Relaxed point defects in Ga4TiO8 (C2/m)

Each is one defect in a periodic cell, named by the atoms that it adds and removes. Nearby atoms may have rearranged, and its site needn't be the most stable one. Unless it was free, the lattice is the bulk crystal's, which may come from another functional.

One interstitial Ag atom (AgGa20O40Ti5, charge +2, atomic moments summing to 0.9 μB), relaxed in r2SCAN:
66
Lattice="-5.3417 0 7.8487 -6.1168 7.5577 0.0052 -6.1168 -7.5577 0.0052" pbc="T T T"
Ag -9.183 -2.279 0.008
Ti -0.061 0.025 0.031
Ti -6.238 4.486 0.023
O -7.252 -6.068 0.621
O -7.236 -0.025 0.604
O -7.287 3.008 0.632
O -7.268 6.042 0.616
O -7.31 -3.014 0.653
O -5.32 -4.533 1.74
O -5.276 -1.538 1.722
O -11.388 -0.03 1.722
O -5.301 1.511 1.735
O -5.272 4.534 1.71
Ga -8.084 -0.001 2.245
Ga -8.104 -6.076 2.272
O -9.103 -1.564 2.251
Ga -8.111 2.998 2.297
Ga -8.11 6.035 2.266
O -9.104 -4.557 2.439
Ga -8.033 -3.093 2.391
O -3.004 -0.019 2.447
O -9.12 1.487 2.434
O -9.095 4.519 2.518
Ga -4.906 0.004 2.843
Ga -4.877 -3.044 2.854
Ga -11.033 -1.528 2.874
Ga -11.014 1.492 2.861
Ga -4.888 3.02 2.859
O -12.935 -1.53 3.632
O -6.816 -0.014 3.606
O -12.907 1.493 3.613
O -6.803 3.032 3.63
O -6.759 -3.039 3.665
O -10.769 -3.025 4.235
O -4.713 -1.516 4.19
O -10.781 -0.029 4.23
O -4.68 1.508 4.246
O -10.773 3.017 4.252
Ga -12.673 -3.028 4.991
Ga -6.596 -1.512 4.999
Ga -12.698 -0.016 5.002
Ga -6.572 1.51 5
Ga -12.68 2.998 5.016
O -8.493 -1.516 5.345
O -8.465 -4.537 5.409
O -14.599 0.001 5.428
O -8.467 1.518 5.421
Ga -9.556 6.097 5.471
Ga -9.482 -6.038 5.585
Ga -9.477 -3.033 5.597
Ga -9.473 0.007 5.565
Ga -9.506 3.004 5.611
O -8.486 4.567 5.609
O -12.318 -4.525 6.143
O -12.312 -1.532 6.148
O -6.151 -0.024 6.114
O -12.287 1.491 6.127
O -12.309 4.54 6.136
O -10.337 -6.042 7.236
O -10.32 -3.039 7.245
O -10.299 0.001 7.229
O -10.28 6.017 7.208
O -10.349 3.027 7.255
Ti -11.406 -4.564 7.822
Ti -11.357 -1.468 7.839
Ti -11.46 1.51 7.853

One interstitial Ag atom (AgGa48O96Ti12, charge +1), loosely relaxed in r2SCAN:
157
Lattice="-12.2336 0 0.0105 5.3417 -9.0692 -7.8487 -5.3417 -9.0692 7.8487" pbc="T T T"
O -1.9 -9.073 -7.224
O 0.078 -10.594 -6.132
O -6.053 -9.078 -6.115
O 0.066 -7.561 -6.108
Ga 3.378 -10.573 -5.584
Ga -2.752 -9.063 -5.584
Ga 3.352 -7.557 -5.606
O -3.759 -10.575 -5.398
O 2.354 -9.074 -5.411
O -3.763 -7.554 -5.399
Ga 0.456 -12.094 -4.991
Ga -5.658 -10.579 -4.973
Ga 0.454 -9.075 -4.991
Ga -5.669 -7.562 -5.002
Ga 0.453 -6.047 -4.983
O -1.441 -12.094 -4.249
O -7.561 -10.587 -4.224
O -1.449 -9.068 -4.24
O -7.58 -7.565 -4.248
O -1.461 -6.041 -4.229
O 0.686 -13.601 -3.62
O -5.423 -12.083 -3.582
O 0.68 -10.583 -3.613
O -5.444 -9.061 -3.6
O 0.667 -7.554 -3.6
O -5.477 -6.041 -3.635
O 0.668 -4.533 -3.597
Ga -1.229 -13.602 -2.86
Ga -1.228 -10.574 -2.857
Ga -7.35 -9.065 -2.85
Ga -7.377 -6.053 -2.884
Ga -1.228 -4.533 -2.857
Ga -7.33 -12.081 -2.814
Ga -1.234 -7.548 -2.847
O -9.244 -15.111 -2.438
O -3.125 -13.602 -2.433
O -9.244 -12.093 -2.44
O -3.126 -10.578 -2.436
O -9.251 -9.069 -2.435
O -3.142 -7.558 -2.446
O -9.26 -6.045 -2.436
O -3.168 -4.533 -2.442
O -9.259 -3.021 -2.436
Ga -4.142 -9.075 -2.254
Ga -10.26 -7.561 -2.253
Ga -4.184 -6.071 -2.322
Ga -4.183 -2.995 -2.323
Ga -4.125 -15.114 -2.231
Ga -10.255 -13.602 -2.243
Ga -4.125 -12.09 -2.231
Ga -10.255 -10.582 -2.25
Ga -10.263 -4.533 -2.248
O -0.84 -15.114 -1.742
O -6.952 -13.602 -1.696
O -0.84 -12.09 -1.742
O -6.956 -10.566 -1.711
O -0.845 -9.06 -1.73
O -6.965 -7.544 -1.731
O -0.87 -6.029 -1.698
O -6.998 -4.533 -1.745
O -0.872 -3.037 -1.697
O -5.005 -6.035 -0.655
O -5.006 -3.032 -0.656
O -11.11 -16.628 -0.613
O -4.978 -15.115 -0.596
O -11.108 -13.601 -0.612
O -4.978 -12.088 -0.597
O -11.108 -10.575 -0.614
O -4.987 -9.065 -0.612
O -11.101 -7.552 -0.607
O -11.097 -4.532 -0.599
O -11.099 -1.515 -0.608
Ti -0.009 -18.126 -0.002
Ti -6.112 -16.615 0.016
Ti -0.007 -15.109 -0.014
Ti -6.108 -13.601 0.021
Ti -0.007 -12.09 -0.014
Ti -6.112 -10.586 0.016
Ti -0.008 -9.075 -0.002
Ti -6.116 -7.574 -0.006
Ti -12.193 -6.062 0.021
Ti -6.25 -4.53 -0.019
Ti -12.189 -2.997 0.018
Ti -6.117 -1.49 -0.006
Ag -3.25 -4.532 0.085
O -1.138 -16.626 0.606
O -7.244 -15.114 0.629
O -1.14 -13.601 0.599
O -7.244 -12.089 0.629
O -1.138 -10.576 0.606
O -7.242 -9.061 0.624
O -1.124 -7.547 0.622
O -7.269 -6.042 0.617
O -7.271 -3.024 0.617
O -1.124 -1.519 0.622
O -1.108 -4.535 0.69
O -11.398 -15.12 1.72
O -5.277 -13.602 1.748
O -11.398 -12.083 1.72
O -5.276 -10.574 1.741
O -11.394 -9.057 1.734
O -5.263 -7.541 1.717
O -5.239 -4.533 1.681
O -11.377 -6.035 1.753
O -11.379 -3.031 1.752
Ga -1.996 -13.602 2.231
Ga -1.989 -10.578 2.241
Ga -8.098 -15.112 2.261
Ga -8.098 -12.092 2.261
Ga -8.093 -9.071 2.264
Ga -1.964 -7.562 2.264
Ga -8.096 -6.051 2.275
Ga -8.097 -3.015 2.276
O -2.993 -15.116 2.437
O -2.993 -12.088 2.437
O -2.988 -9.062 2.44
Ga -1.907 -4.533 2.389
O -2.963 -3.031 2.449
O -9.108 -13.602 2.458
O -9.104 -10.581 2.45
O -9.1 -7.56 2.451
O -2.962 -6.035 2.455
O -9.089 -4.533 2.452
Ga -11.021 -13.602 2.829
Ga -11.01 -10.572 2.846
Ga -4.889 -12.088 2.866
Ga -4.888 -9.06 2.857
Ga -10.999 -7.556 2.875
Ga -4.886 -6.041 2.858
Ga -10.969 -4.533 2.892
O -12.93 -13.602 3.593
O -6.803 -12.094 3.621
O -12.921 -10.57 3.601
O -6.791 -9.067 3.609
O -12.902 -7.548 3.624
O -6.783 -6.041 3.6
O -12.852 -4.533 3.68
O -10.818 -12.094 4.213
O -4.676 -10.581 4.249
O -10.785 -9.073 4.249
O -4.663 -7.551 4.237
O -10.765 -6.051 4.267
Ga -12.718 -12.082 4.964
Ga -6.576 -10.587 5.002
Ga -12.691 -9.069 4.998
Ga -6.569 -7.561 4.992
Ga -12.672 -6.053 5.035
O -8.483 -10.577 5.404
O -14.592 -9.066 5.413
O -8.467 -7.557 5.414
Ga -15.6 -10.575 5.593
Ga -9.484 -9.059 5.595
Ga -15.597 -7.552 5.599
O -12.307 -10.591 6.118
O -6.188 -9.075 6.12
O -12.297 -7.568 6.138
O -10.329 -9.07 7.237

One interstitial Na atom (Ga20NaO40Ti5, charge +1), loosely relaxed in r2SCAN:
66
Lattice="-5.3417 0 7.8487 -6.1168 7.5577 0.0052 -6.1168 -7.5577 0.0052" pbc="T T T"
Ti -5.932 -4.531 0.023
Ti -6.129 -1.5 0.038
Ti -12.242 -0.007 0.045
Ti -6.124 1.507 0.032
Ti -6.121 4.545 0.032
O -7.225 -6.022 0.65
O -7.228 -3.047 0.646
O -7.241 3.025 0.642
O -7.245 0 0.652
O -7.242 6.05 0.652
O -5.256 1.519 1.747
O -5.255 4.528 1.747
O -5.213 -4.534 1.752
O -5.271 -1.507 1.762
O -11.384 -0.003 1.767
Ga -8.046 -6.064 2.315
O -9.078 -4.535 2.338
Ga -8.047 -3.006 2.311
Ga -8.081 0.002 2.304
Ga -8.074 3.025 2.286
Ga -8.079 6.045 2.303
O -9.083 -1.513 2.469
O -2.966 0.002 2.461
O -9.077 1.515 2.517
O -9.078 4.533 2.515
Ga -4.868 -3.002 2.88
Ga -10.981 -1.518 2.889
Ga -4.865 0.009 2.883
Ga -10.985 1.494 2.885
Ga -4.863 3.024 2.884
O -6.771 -3.019 3.645
O -12.888 -1.522 3.649
O -6.773 0.013 3.645
O -6.779 3.025 3.647
O -12.886 1.509 3.651
O -10.82 3.025 4.225
O -10.759 -3.03 4.266
O -4.644 -1.511 4.279
O -10.76 0.003 4.285
O -4.642 1.521 4.26
Ga -12.674 -3.034 5.027
Ga -6.548 -1.499 5.029
Ga -12.664 -0.009 5.033
Ga -6.557 1.525 5.02
Ga -12.701 3.025 5.03
O -8.474 -4.532 5.392
O -8.449 -1.495 5.436
O -14.566 -0.012 5.437
O -8.466 1.55 5.54
Ga -9.562 3.026 5.518
O -8.467 4.502 5.533
Ga -9.452 -6.06 5.603
Ga -9.452 -3.005 5.603
Ga -9.462 0.009 5.641
Ga -9.461 6.042 5.639
O -12.288 1.518 6.15
O -12.286 4.532 6.149
O -12.304 -4.534 6.19
O -12.289 -1.526 6.158
O -6.17 0.019 6.154
O -10.301 3.024 7.236
O -10.275 -6.052 7.26
O -10.276 -3.013 7.259
O -10.33 -0.001 7.27
O -10.328 6.05 7.269
Na -8.073 3.002 7.711

One interstitial Na atom (Ga20NaO40Ti5, charge -1), loosely relaxed in r2SCAN:
66
Lattice="-5.3417 0 7.8487 -6.1168 7.5577 0.0052 -6.1168 -7.5577 0.0052" pbc="T T T"
Ti -6.116 -7.473 0.027
Ti -6.107 -1.603 0.027
Ti -6.082 1.445 0.024
Ti -6.079 4.601 0.018
O -7.201 3.011 0.643
O -7.263 6.038 0.648
O -7.264 -6.022 0.737
O -7.257 -3.045 0.737
O -7.25 0.007 0.652
O -4.956 -4.535 1.685
O -5.245 -1.529 1.761
O -11.372 0.018 1.768
O -5.191 1.495 1.75
O -5.211 4.551 1.756
Ga -8.316 -6.205 2.238
Ga -8.308 -2.861 2.244
Ga -8.053 3.023 2.246
Na -6.823 -4.536 2.33
Ga -8.041 0.052 2.273
Ga -8.037 5.995 2.274
O -9.089 -4.532 2.485
O -9.182 -1.355 2.474
O -3.057 -0.157 2.499
O -9.024 1.527 2.579
O -9.021 4.519 2.579
Ga -4.783 -2.988 2.879
Ga -11.052 -1.483 2.896
Ga -4.934 -0.029 2.891
Ga -10.903 1.476 2.884
Ga -4.89 3.023 2.875
O -6.859 -2.939 3.611
O -12.887 -1.524 3.639
O -6.769 0.013 3.629
O -12.979 1.431 3.621
O -6.756 3.021 3.616
O -4.644 1.498 4.248
O -10.759 -3.014 4.253
O -4.674 -1.535 4.291
O -10.789 0.02 4.292
O -10.839 3.023 4.274
Ga -12.682 -3.028 5.021
Ga -6.565 -1.508 5.026
Ga -12.679 -0.007 5.028
Ga -6.567 1.515 5.016
Ga -12.684 3.02 5.102
O -8.455 -4.537 5.377
O -8.463 -1.487 5.359
O -14.572 -0.025 5.385
O -8.472 1.529 5.411
O -8.469 4.516 5.412
Ga -9.436 -6.062 5.576
Ga -9.434 -3.011 5.576
Ga -9.462 0.009 5.625
Ga -9.495 3.023 5.622
Ga -9.458 6.036 5.624
O -12.311 -4.535 6.126
O -12.318 -1.525 6.145
O -6.213 0.012 6.139
O -12.306 1.495 6.152
O -12.323 4.546 6.156
O -10.24 -6.066 7.193
O -10.229 -3.009 7.197
O -10.273 0.003 7.249
O -10.284 6.046 7.245
O -10.325 3.03 7.25
Ti -11.364 -4.536 7.782

One interstitial Na atom (Ga20NaO40Ti5, atomic moments summing to 0.9 μB), loosely relaxed in r2SCAN:
66
Lattice="-5.3417 0 7.8487 -6.1168 7.5577 0.0052 -6.1168 -7.5577 0.0052" pbc="T T T"
Ti -6.123 -7.492 0.03
Ti -6.116 -1.58 0.03
Ti -6.08 1.485 0.022
Ti -6.08 4.558 0.019
O -7.225 0.018 0.644
O -7.232 6.028 0.642
O -7.245 -6.033 0.728
O -7.239 -3.035 0.728
O -7.21 3.017 0.65
O -4.945 -4.536 1.672
O -5.202 1.502 1.747
O -5.256 -1.527 1.757
O -11.381 0.014 1.762
O -5.217 4.543 1.75
Ga -8.306 -6.202 2.24
Ga -8.299 -2.866 2.243
Na -6.806 -4.536 2.324
Ga -8.032 0.045 2.273
Ga -8.059 3.022 2.264
Ga -8.029 6 2.274
O -9.083 -4.533 2.471
O -9.178 -1.36 2.452
O -3.055 -0.153 2.472
O -9.021 1.518 2.57
O -9.019 4.527 2.571
Ga -4.778 -2.986 2.879
Ga -11.046 -1.486 2.897
Ga -4.929 -0.026 2.892
Ga -10.896 1.473 2.883
Ga -4.886 3.023 2.883
O -6.866 -2.943 3.611
O -12.884 -1.522 3.642
O -6.767 0.009 3.633
O -12.986 1.432 3.619
O -6.756 3.021 3.623
O -4.642 1.497 4.248
O -10.758 -3.011 4.252
O -4.675 -1.534 4.29
O -10.79 0.021 4.291
O -10.842 3.024 4.264
Ga -12.684 -3.026 5.019
Ga -6.569 -1.511 5.024
Ga -12.685 -0.002 5.029
Ga -6.569 1.514 5.014
Ga -12.695 3.021 5.095
O -8.466 -4.536 5.403
O -8.467 -1.485 5.378
O -14.579 -0.027 5.401
O -8.472 1.525 5.422
O -8.47 4.522 5.424
Ga -9.442 -6.065 5.579
Ga -9.441 -3.006 5.579
Ga -9.471 0.012 5.63
Ga -9.489 3.023 5.599
Ga -9.469 6.035 5.631
O -12.288 -4.534 6.127
O -6.207 0.01 6.148
O -12.316 -1.522 6.153
O -12.307 1.502 6.156
O -12.318 4.541 6.159
O -10.261 -6.092 7.205
O -10.255 -2.981 7.207
O -10.318 3.027 7.239
O -10.309 0.012 7.258
O -10.316 6.032 7.257
Ti -11.34 -4.536 7.772

One interstitial N atom (Ga20NO40Ti5, charge -3), loosely relaxed in r2SCAN:
66
Lattice="-5.3417 0 7.8487 -6.1168 7.5577 0.0052 -6.1168 -7.5577 0.0052" pbc="T T T"
Ti -6.061 -4.521 0.06
Ti -6.06 -1.531 0.062
Ti -0.179 -0.003 0.101
Ti -6.286 1.507 0.102
O -7.19 -3.021 0.637
O -7.303 -5.923 0.655
O -7.3 -0.12 0.654
O -7.223 3.009 0.712
O -7.241 6.071 0.721
Ga -9.025 -3.02 1.041
O -5.228 -4.534 1.785
O -5.225 -1.511 1.786
O -11.413 0.089 1.797
O -5.297 1.427 1.794
O -5.185 4.538 1.754
Ga -8.066 -5.918 2.331
O -9.172 -4.472 2.275
O -9.171 -1.57 2.276
Ga -8.065 -0.124 2.328
Ga -8.105 3.036 2.331
O -9.159 4.533 2.274
Ga -8.116 6.036 2.344
O -2.923 0.061 2.507
O -9.035 1.457 2.501
Ga -10.996 -1.447 2.881
Ga -4.827 -0.031 2.949
Ga -4.877 2.967 2.879
Ga -4.922 -3.022 2.988
Ga -10.939 1.546 2.951
O -12.828 -1.448 3.59
O -6.711 2.97 3.583
O -6.769 -0.031 3.655
O -12.884 1.546 3.66
O -6.672 -3.021 3.788
O -10.775 -3.02 4.255
O -10.742 0.013 4.311
O -4.628 1.505 4.308
O -4.564 -1.47 4.364
O -10.678 2.988 4.367
O -8.393 4.544 4.769
Ga -12.641 -3.018 4.993
Ga -6.51 -1.543 5.043
Ga -12.677 -0.001 5.037
Ga -6.56 1.518 5.031
Ga -12.628 3.058 5.043
O -8.472 -4.55 5.408
O -8.472 -1.493 5.411
O -14.567 -0.036 5.445
O -8.451 1.553 5.43
Ga -9.447 -3.022 5.564
Ga -9.444 -6.089 5.681
Ga -9.443 0.047 5.682
Ga -9.268 3.171 5.788
Ga -9.274 5.908 5.793
O -12.325 -4.509 6.146
O -12.32 -1.53 6.147
O -6.344 0.032 6.182
O -12.458 1.485 6.186
O -12.235 4.535 6.267
O -10.281 -3.022 7.229
O -10.481 2.698 7.198
N -9.062 4.536 7.194
O -10.492 6.366 7.201
O -10.344 -5.986 7.264
O -10.342 -0.055 7.266
Ti -11.107 4.528 7.771

One interstitial N atom (Ga20NO40Ti5, charge -1), loosely relaxed in r2SCAN:
66
Lattice="-5.3417 0 7.8487 -6.1168 7.5577 0.0052 -6.1168 -7.5577 0.0052" pbc="T T T"
Ti -12.184 0.029 0.026
Ti -6.093 4.551 0.012
O -7.195 -6.065 0.63
O -7.252 -3.116 0.641
O -7.231 3.112 0.634
O -7.204 6.072 0.636
N -7.374 0.195 0.707
O -5.228 -4.536 1.746
O -11.312 0.011 1.745
O -5.211 4.543 1.725
O -5.374 -1.495 1.755
O -5.295 1.512 1.754
Ga -8.069 -6.052 2.242
Ga -8.087 3.051 2.248
Ga -8.085 6.061 2.246
Ga -8.091 -3.024 2.274
O -9.084 -4.551 2.434
O -2.99 0.007 2.393
Ga -8.108 0.052 2.425
O -9.102 4.562 2.456
O -9.059 -1.503 2.561
O -9.096 1.577 2.601
Ga -4.9 -2.996 2.847
Ga -10.971 -1.508 2.864
Ga -4.887 -0.011 2.858
Ga -10.996 1.53 2.893
Ga -4.861 3.019 2.857
O -6.794 -3.029 3.627
O -12.88 -1.512 3.575
O -12.894 1.517 3.607
O -6.778 3.026 3.602
O -6.769 0.013 3.703
O -10.738 -3.062 4.215
O -10.753 0.03 4.25
O -4.648 1.506 4.247
O -4.654 -1.514 4.253
O -10.788 3.056 4.277
Ga -12.65 -3.051 4.953
Ga -6.565 -1.509 5.031
Ga -12.661 -0.009 4.993
Ga -6.55 1.509 5.034
Ga -12.687 3.032 5.02
O -14.58 -0.005 5.292
O -8.472 -4.518 5.412
O -8.475 -1.502 5.449
O -8.425 4.553 5.415
O -8.458 1.515 5.465
Ga -9.448 -6.048 5.583
Ga -9.501 -3.008 5.622
Ga -9.489 0.005 5.637
Ga -9.451 3.043 5.584
Ga -9.457 6.054 5.601
O -12.066 -1.56 5.963
O -12.264 -4.537 6.12
O -12.319 1.503 6.128
O -12.311 4.546 6.142
O -6.16 0 6.155
O -10.269 -6.052 7.232
O -10.303 3.079 7.215
O -10.301 6.061 7.227
O -10.305 -3.045 7.271
O -10.344 0.028 7.254
Ti -11.38 -4.485 7.849
Ti -11.677 -1.449 7.847
O -13.45 -0.701 7.809
Ti -11.412 1.519 7.848

One interstitial N atom (Ga20NO40Ti5, charge +1, atomic moments summing to 1.6 μB), loosely relaxed in r2SCAN:
66
Lattice="-5.3417 0 7.8487 -6.1168 7.5577 0.0052 -6.1168 -7.5577 0.0052" pbc="T T T"
Ti -6.135 -4.583 0.035
O -8.638 -0.026 0.008
Ti -6.129 4.602 0.032
O -7.217 -6.052 0.637
O -7.212 -3.037 0.607
N -7.554 0 0.583
O -7.212 3.037 0.607
O -7.219 6.055 0.636
O -5.251 -4.527 1.737
O -5.328 -1.477 1.74
O -11.345 -0.001 1.748
O -5.33 1.474 1.738
O -5.251 4.527 1.736
Ga -8.077 -6.051 2.279
Ga -8.057 -3.04 2.253
Ga -8.057 3.039 2.253
Ga -8.076 6.05 2.278
O -9.091 -4.543 2.432
O -2.976 -0.001 2.406
O -9.091 4.542 2.432
O -9.08 -1.543 2.515
Ga -8.139 0 2.516
O -9.08 1.542 2.513
Ga -4.876 -3.016 2.867
Ga -10.987 -1.521 2.88
Ga -4.851 0 2.881
Ga -10.987 1.521 2.88
Ga -4.877 3.016 2.865
O -6.775 -3.024 3.619
O -12.879 -1.512 3.616
O -12.879 1.512 3.617
O -6.775 3.025 3.618
O -6.749 0 3.674
O -4.644 -1.517 4.239
O -4.644 1.518 4.238
O -10.764 -3.03 4.258
O -10.744 0.001 4.266
O -10.764 3.03 4.258
Ga -12.66 -3.018 5.005
Ga -6.541 -1.521 5.029
Ga -12.658 -0.001 4.992
Ga -6.541 1.521 5.028
Ga -12.66 3.019 5.006
O -14.578 0.002 5.312
O -8.437 -4.547 5.407
O -8.448 -1.501 5.437
O -8.447 1.504 5.437
O -8.437 4.548 5.406
Ga -9.454 -6.049 5.587
Ga -9.431 -3.032 5.558
Ga -9.471 0.002 5.642
Ga -9.431 3.034 5.558
Ga -9.453 6.051 5.587
O -12.269 -4.523 6.14
O -12.253 -1.5 6.139
O -6.146 0.001 6.143
O -12.256 1.5 6.139
O -12.269 4.524 6.14
O -10.299 -6.05 7.231
O -10.25 -3.046 7.23
O -10.251 3.048 7.23
O -10.298 6.05 7.23
O -10.328 -0.001 7.289
Ti -11.305 -1.632 7.804
Ti -11.316 1.646 7.806
Ti -17.5 0.008 7.858

One interstitial N atom (Ga20NO40Ti5, charge +3), loosely relaxed in r2SCAN:
66
Lattice="-5.3417 0 7.8487 -6.1168 7.5577 0.0052 -6.1168 -7.5577 0.0052" pbc="T T T"
Ti -6.073 -7.45 0.006
Ti -6.162 -4.503 0.032
Ti -6.092 -1.545 0.019
Ti -6.265 4.715 0.094
N -4.086 2.568 0.326
O -7.269 -6.031 0.627
O -7.264 -3.015 0.646
O -7.327 6.078 0.649
O -7.312 0.009 0.724
O -7.173 2.969 0.656
O -4.735 1.882 1.122
O -5.293 -4.541 1.732
O -11.4 0.001 1.736
O -5.267 -1.477 1.773
O -5.267 4.503 1.759
Ga -8.108 -6.022 2.28
Ga -8.089 -2.987 2.295
Ga -8.076 3.025 2.275
Ga -8.151 6.062 2.315
Ga -8.136 0.009 2.39
O -3.037 0.031 2.416
O -9.117 -1.505 2.521
O -9.106 1.539 2.524
O -9.101 4.517 2.491
O -9.07 -4.494 2.609
Ga -4.894 -3.048 2.847
Ga -11.013 -1.48 2.872
Ga -11.024 1.506 2.862
Ga -4.814 -0.169 3.079
Ga -4.814 3.185 3.081
O -6.783 -2.987 3.643
O -12.922 -1.531 3.614
O -6.719 0.023 3.603
O -12.925 1.507 3.607
O -6.74 2.995 3.594
O -4.644 1.512 4.136
O -10.829 3.003 4.248
O -10.788 -2.937 4.341
O -4.642 -1.599 4.333
O -10.816 0.016 4.272
Ga -12.743 -0.047 4.924
Ga -12.75 3.055 4.934
Ga -6.56 1.495 5
Ga -12.682 -2.997 5.067
Ga -6.567 -1.541 5.069
Ga -9.377 3 5.339
O -8.499 -4.518 5.434
O -14.64 -0.018 5.374
O -8.445 1.462 5.406
O -8.451 -1.485 5.486
O -8.447 4.525 5.469
Ga -9.481 -6.042 5.58
Ga -9.521 -0.007 5.623
Ga -9.451 -2.992 5.665
Ga -9.467 6.02 5.708
O -12.26 -4.548 6.113
O -6.109 -0.009 6.111
O -12.474 1.507 6.07
O -12.355 -1.471 6.177
O -12.278 4.46 6.191
O -10.224 2.806 7.118
O -10.32 -6.029 7.232
O -10.455 0.043 7.227
O -10.341 -2.988 7.28
O -10.352 6.017 7.318
Ti -11.837 1.382 7.71

One interstitial N atom (Ga20NO40Ti5, charge -2, atomic moments summing to 0.8 μB), loosely relaxed in r2SCAN:
66
Lattice="-5.3417 0 7.8487 -6.1168 7.5577 0.0052 -6.1168 -7.5577 0.0052" pbc="T T T"
Ti -6.084 -4.515 0.05
Ti -6.086 -1.53 0.049
Ti -0.12 0.018 0.074
Ti -6.235 1.495 0.078
O -7.218 -3.021 0.639
O -7.291 -0.079 0.649
O -7.291 -5.963 0.65
O -7.18 3.027 0.682
O -7.182 6.046 0.684
Ga -9.008 -3.022 1.187
O -5.238 -4.535 1.765
O -5.239 -1.508 1.765
O -11.413 0.069 1.793
O -5.297 1.448 1.789
O -5.189 4.536 1.808
Ga -8.064 -5.946 2.324
O -9.166 -4.497 2.334
O -9.166 -1.548 2.334
Ga -8.065 -0.098 2.322
Ga -8.088 3.033 2.29
O -9.136 4.534 2.313
Ga -8.093 6.039 2.289
O -2.925 0.043 2.477
O -9.041 1.472 2.481
Ga -4.94 -3.021 2.938
Ga -11.009 -1.452 2.912
Ga -4.831 -0.021 2.914
Ga -10.945 1.538 2.921
Ga -4.891 2.968 2.91
O -12.86 -1.47 3.603
O -6.741 2.986 3.6
O -6.77 -0.021 3.651
O -12.885 1.538 3.656
O -6.682 -3.021 3.767
O -10.782 -3.02 4.29
O -4.584 -1.464 4.309
O -10.75 0.006 4.308
O -4.632 1.509 4.304
O -10.699 2.981 4.316
O -8.432 4.538 4.905
Ga -12.648 -3.02 5.005
Ga -6.525 -1.547 5.016
Ga -12.681 0.009 5.032
Ga -6.563 1.508 5.03
Ga -12.639 3.064 5.022
O -8.456 -4.541 5.442
O -8.458 -1.502 5.442
O -14.569 -0.014 5.438
O -8.453 1.53 5.432
Ga -9.446 -3.022 5.583
Ga -9.448 -6.068 5.675
Ga -9.45 0.026 5.674
Ga -9.356 3.113 5.677
Ga -9.36 5.962 5.677
O -12.349 -4.518 6.154
O -12.35 -1.521 6.153
O -6.282 0.011 6.17
O -12.397 1.506 6.174
O -12.159 4.538 6.235
O -10.308 -3.022 7.235
O -10.363 2.717 7.209
O -10.366 6.356 7.209
O -10.349 -5.987 7.263
O -10.35 -0.056 7.262
N -9.161 4.539 7.365
Ti -11.148 4.535 7.819

One interstitial N atom (Ga20NO40Ti5, atomic moments summing to 0.8 μB), loosely relaxed in r2SCAN:
66
Lattice="-5.3417 0 7.8487 -6.1168 7.5577 0.0052 -6.1168 -7.5577 0.0052" pbc="T T T"
Ti -6.117 -4.542 0.029
Ti -12.152 0.006 0.014
Ti -6.116 4.553 0.028
O -7.205 -6.044 0.631
O -7.227 -3.049 0.626
N -7.456 -0.003 0.577
O -7.231 3.049 0.627
O -7.206 6.045 0.632
O -5.232 -4.528 1.738
O -5.233 4.527 1.737
O -5.318 -1.475 1.751
O -11.356 -0.001 1.756
O -5.321 1.473 1.751
Ga -8.067 -6.05 2.265
Ga -8.077 -3.029 2.265
Ga -8.079 3.031 2.267
Ga -8.067 6.051 2.266
O -9.091 -4.548 2.442
Ga -8.074 0.001 2.388
O -2.975 0.001 2.381
O -9.092 4.549 2.446
O -9.075 -1.526 2.539
O -9.076 1.526 2.539
Ga -4.878 -3.015 2.87
Ga -10.975 -1.516 2.88
Ga -4.849 0 2.9
Ga -10.976 1.516 2.881
Ga -4.878 3.015 2.867
O -6.775 -3.029 3.617
O -12.877 -1.518 3.608
O -12.877 1.519 3.608
O -6.776 3.03 3.617
O -6.756 0 3.683
O -4.643 -1.521 4.249
O -4.643 1.522 4.248
O -10.762 -3.031 4.263
O -10.761 0.001 4.274
O -10.763 3.031 4.265
Ga -12.661 -3.022 5.004
Ga -6.547 -1.513 5.025
Ga -12.677 0 5.002
Ga -6.547 1.514 5.025
Ga -12.661 3.022 5.003
O -14.604 0.001 5.228
O -8.442 -4.538 5.412
O -8.447 -1.509 5.442
O -8.446 1.512 5.442
O -8.442 4.54 5.416
Ga -9.445 -6.05 5.598
Ga -9.447 -3.028 5.589
Ga -9.46 0.002 5.618
Ga -9.449 3.029 5.592
Ga -9.444 6.052 5.6
O -12.272 -4.529 6.137
O -12.27 -1.503 6.127
O -12.277 1.503 6.129
O -12.275 4.53 6.137
O -6.149 0.001 6.151
O -10.292 -6.047 7.232
O -10.286 -3.03 7.233
O -10.291 3.028 7.234
O -10.295 6.046 7.232
O -10.284 0.001 7.273
Ti -11.375 -1.546 7.832
O -13.916 -0.019 7.792
Ti -11.389 1.557 7.836
